Relaxed structures: amorphous Al48Hf28Si24 oxide

A learned potential made each cell by melting and quenching, and DFT then relaxed it at 0 K.

A cell of the glass, with its volume free (Al18Hf10O65Si9), relaxed in r2SCAN+rVV10:
102
Lattice="10.6165 0 0 0 10.6165 0 0 0 10.6165" pbc="T T T"
O 4.746 4.234 0.146
Si 7.865 9.028 0.403
O 2.799 2.52 0.642
O 2.108 8.24 0.755
O 6.432 8.279 0.789
O 4.21 10.298 0.784
Al 9.39 2.609 0.966
O 2.309 5.289 1.006
Al 3.964 5.573 0.982
Hf 6.425 3.421 1.099
Al 1.171 6.565 1.103
O 6.625 5.523 1.235
O 7.837 1.759 1.306
O 10.06 6.2 1.468
O 8.764 4.118 1.624
O 8.452 9.787 1.692
Hf 2.732 9.69 1.908
O 10.066 1.36 2.054
O 4.82 2.167 2.25
Si 3.189 2.325 2.242
Si 8.481 0.632 2.423
O 2.26 0.992 2.622
Si 9.449 5.228 2.649
O 4.543 6.081 2.589
Al 6.44 5.705 2.986
O 1.622 6.908 3.002
O 0.875 9.57 3.006
O 2.642 3.464 3.218
O 6.36 3.863 3.157
O 8.213 5.969 3.348
Al 0.501 0.673 3.403
O 7.101 0.762 3.445
Al 3.335 6.939 3.521
O 10.5 4.506 3.593
O 3.569 8.778 3.559
Al 5.936 2.206 3.796
O 9.309 0.372 3.968
Al 0.671 8.086 3.961
Al 1.279 3.754 4.239
O 6.272 6.902 4.371
O 9.702 7.949 4.549
O 0.693 2.066 4.757
O 4.831 1.493 4.926
Si 8.008 0.691 5.001
O 7.345 2.369 5.13
O 3.822 6.443 5.2
Al 2.962 9.29 5.185
O 1.788 10.558 5.225
Hf 8.084 7.583 5.445
O 1.816 7.952 5.389
Si 5.406 6.264 5.606
O 7.49 9.819 5.607
O 1.766 4.547 5.717
O 5.802 4.739 5.791
Al 7.374 4.014 5.932
Si 1.419 1.257 6.02
O 8.433 5.546 5.998
O 8.914 0.954 6.403
O 2.676 2.143 6.532
O 4.071 9.679 6.477
Hf 2.217 6.301 6.645
O 5.819 7.334 6.745
Hf 4.689 1.174 6.812
O 0.294 6.413 7.162
O 0.031 3.591 7.333
Al 1.848 3.594 7.325
Al 9.587 5.081 7.313
O 8.583 8.163 7.328
O 0.572 1.012 7.414
O 8.194 3.543 7.427
Al 9.529 2.207 7.522
Al 4.654 8.37 7.508
O 6.167 0.232 7.784
O 5.56 2.883 7.765
Hf 8.094 10.178 7.769
O 3.163 4.687 7.858
O 3.301 7.349 7.988
Hf 10.204 7.711 8.723
O 1.507 8.91 8.679
O 3.89 1.094 8.793
O 8.514 1.513 8.802
Al 7.163 2.73 8.775
O 9.805 9.768 8.807
Al 0.774 10.467 8.818
O 9.245 5.795 8.874
O 2.032 2.876 8.97
O 5.16 8.783 9.129
Hf 4.075 3.221 9.173
O 6.666 6.549 9.456
Al 2.486 7.704 9.633
Hf 5.339 0.174 9.868
O 0.99 6.729 9.858
O 7.358 10.034 9.852
O 5.911 2.09 10.106
O 7.632 3.877 10.053
Si 5.647 7.546 10.148
O 1.245 0.657 10.27
Si 1.453 2.255 10.346
O 8.874 7.883 10.441
O 4.162 6.974 10.498
O 0.091 3.038 10.6
Hf 8.226 5.793 10.558

A cell of the glass, with its volume free (Al18Hf10O65Si9), relaxed in r2SCAN+rVV10:
102
Lattice="10.6104 0 0 0 10.6104 0 0 0 10.6104" pbc="T T T"
O 7.221 4.027 0.04
O 4.46 2.667 0.189
O 3.371 8.068 0.226
O 6.482 8.284 0.226
O 1.331 3.147 0.32
O 0.366 8.66 0.251
Hf 2.148 9.868 0.338
Al 3.031 3.647 0.525
Hf 10.298 6.653 0.773
O 3.659 0.267 0.884
O 0.521 0.472 0.925
O 6.599 1.242 1.245
Al 0.218 2.179 1.309
O 9.09 2.647 1.314
O 7.211 6.026 1.333
Al 4.8 1.42 1.427
Al 8.438 4.371 1.443
Al 9.873 9.732 1.353
O 8.937 8.094 1.568
O 1.417 6.337 1.75
Al 2.888 7.32 1.826
Al 7.278 7.736 1.819
O 8.722 0.232 2.194
O 3.043 4.032 2.228
O 2.221 8.914 2.222
O 9.674 5.296 2.323
Al 7.869 1.816 2.43
O 7.353 3.635 2.817
O 4.317 7.087 2.8
O 4.497 1.964 3.035
O 0.588 2.7 2.956
O 10.461 9.358 3.047
O 6.787 8.582 3.28
Si 3.748 3.308 3.488
Si 1.388 9.336 3.564
Hf 0.355 4.717 3.771
O 2.002 0.176 3.922
O 4.91 4.336 4.012
Si 6.54 4.341 4.049
Hf 8.529 10.02 4.02
O 7.498 1.289 4.079
O 6.873 5.911 4.165
Hf 5.519 7.347 4.3
Hf 1.015 1.666 4.688
O 2.666 3.046 4.744
O 1.555 8.252 4.697
O 1.912 5.502 4.847
O 10.021 0.452 4.887
O 9.842 5.906 4.918
O 10.448 3.383 5.249
O 8.997 8.439 5.222
O 6.831 3.505 5.458
O 3.891 7.573 5.69
Al 2.109 7.027 5.794
Al 7.362 1.595 5.859
Si 9.713 7.145 5.872
O 7.73 10.439 5.997
O 6.093 8.396 6.111
Al 2.416 4.36 6.169
Al 9.845 0.374 6.673
O 1.045 0.823 6.722
O 4.049 3.905 6.725
O 8.909 1.883 6.77
Si 5.705 3.691 6.8
O 5.985 5.413 6.833
O 0.477 7.355 6.786
Al 7.825 8.863 6.797
Si 4.629 8.47 6.88
O 5.912 1.988 6.955
Al 9.946 3.311 7.039
O 8.491 7.036 6.995
O 3.813 9.83 7.056
O 2.705 5.961 7.179
O 1.069 3.98 7.313
Al 7.547 5.736 7.621
O 9.593 9.525 7.629
Al 2.413 0.152 7.652
O 8.538 4.32 7.773
Hf 4.224 5.451 8.318
O 4.619 7.597 8.325
O 7.03 8.945 8.365
O 3.144 1.47 8.496
O 5.59 3.817 8.545
Hf 0.185 8.262 8.716
Hf 4.96 1.865 8.893
O 10.155 2.86 8.882
O 1.724 9.632 8.866
O 7.051 6.219 9.193
Hf 0.834 4.375 9.319
O 7.632 1.909 9.41
Al 8.557 3.436 9.443
O 0.695 6.423 9.496
O 2.907 4.577 9.608
O 5.745 0.237 9.717
O 9.036 7.721 9.652
Si 7.741 8.674 9.739
Al 4.899 7.758 10.101
Si 7.156 0.731 10.354
O 4.971 5.945 10.428
O 8.265 10.11 10.422
O 9.575 4.828 10.469
Si 6.553 5.494 10.523

A cell of the glass, with its volume free (Al18Hf10O65Si9), relaxed in r2SCAN+rVV10:
102
Lattice="10.8283 0 0 0 10.8283 0 0 0 10.8283" pbc="T T T"
Al 4.665 3.829 0.038
O 1.419 3.94 0.143
Al 10.428 3.862 0.072
O 2.15 10.223 0.355
Al 3.514 0.845 0.658
Al 7.898 2.074 0.821
O 4.74 2.353 0.928
O 4.09 5.336 0.874
O 3.176 7.722 1.015
Al 1.622 8.639 0.995
O 9.525 1.661 1.323
Si 7.477 7.088 1.397
O 8.011 5.535 1.521
O 10.607 4.087 1.869
Al 1.604 4.26 1.852
O 8.735 7.969 1.95
O 6.039 7.336 2.012
O 6.982 2.414 2.283
O 3.699 0.618 2.412
Al 5.347 1.463 2.48
Al 9.308 4.98 2.534
O 9.894 10.234 2.456
Si 10.156 0.989 2.639
O 2.736 3.167 2.553
Hf 4.292 6.681 2.645
O 0.657 8.177 2.614
O 2.099 5.783 2.673
Si 9.893 8.699 2.826
O 0.855 1.29 2.928
O 6.375 0.05 3.006
O 10.277 5.955 3.678
Al 1.048 6.723 3.683
Al 7.797 2.561 3.849
Al 3.775 3.822 3.816
O 4.735 5.217 3.807
O 3.773 8.158 3.781
Hf 2.56 1.325 3.928
O 9.263 1.524 3.927
O 8.503 4.176 3.913
O 4.752 2.318 4.012
O 6.866 8.334 4.265
Si 6.51 9.965 4.301
O 9.618 8.465 4.422
O 2.408 10.225 4.487
Si 3.643 9.302 4.915
O 2.49 3.497 4.992
Al 9.436 5.181 5.038
O 5.086 10.123 5.122
Si 8.189 8.303 5.231
O 7.912 10.228 5.195
O 7.204 2.005 5.386
O 1.573 6.57 5.381
O 8.445 6.498 5.614
O 0.337 0.98 6.016
Hf 9.188 0.96 6.013
O 3.303 1.249 5.998
O 10.512 4.261 6.035
Hf 5.249 1.952 6.161
O 3.342 8.485 6.284
Hf 1.727 4.496 6.49
Si 2.348 7.31 6.695
O 5.101 3.813 6.787
O 7.888 8.394 6.832
Al 1.836 1.083 6.979
O 3.186 5.907 7.161
Al 8.195 6.592 7.377
O 9.134 2.354 7.474
O 1.859 2.785 7.648
O 1.239 7.734 7.737
O 5.798 1.136 7.804
Al 10.072 3.88 7.82
O 9.145 10.665 7.795
O 8.643 4.941 8.028
O 0.666 4.96 8.211
Hf 4.875 5.094 8.229
O 6.606 6.408 8.184
Al 8.669 9.058 8.284
O 1.884 10.796 8.322
O 9.353 7.444 8.493
O 5.119 9.077 8.562
Hf 9.32 1.295 9.259
Hf 0.359 6.824 9.331
Al 6.101 7.836 9.274
Hf 5.942 10.673 9.288
O 10.673 2.893 9.364
Al 1.92 3.216 9.431
O 3.632 3.914 9.392
O 7.422 9.208 9.447
O 4.65 6.775 9.654
Si 1.509 0.182 9.863
O 6.067 4.335 9.886
Hf 7.922 5.219 9.947
O 10.74 0.218 10.04
O 2.142 6.222 9.982
O 7.593 1.018 10.269
O 2.326 1.599 10.269
O 9.934 5.502 10.385
O 7.218 7.049 10.607
O 8.567 3.415 10.696
Si 3.47 6.55 10.721
O 0.4 8.197 10.72
O 4.829 10.795 10.824
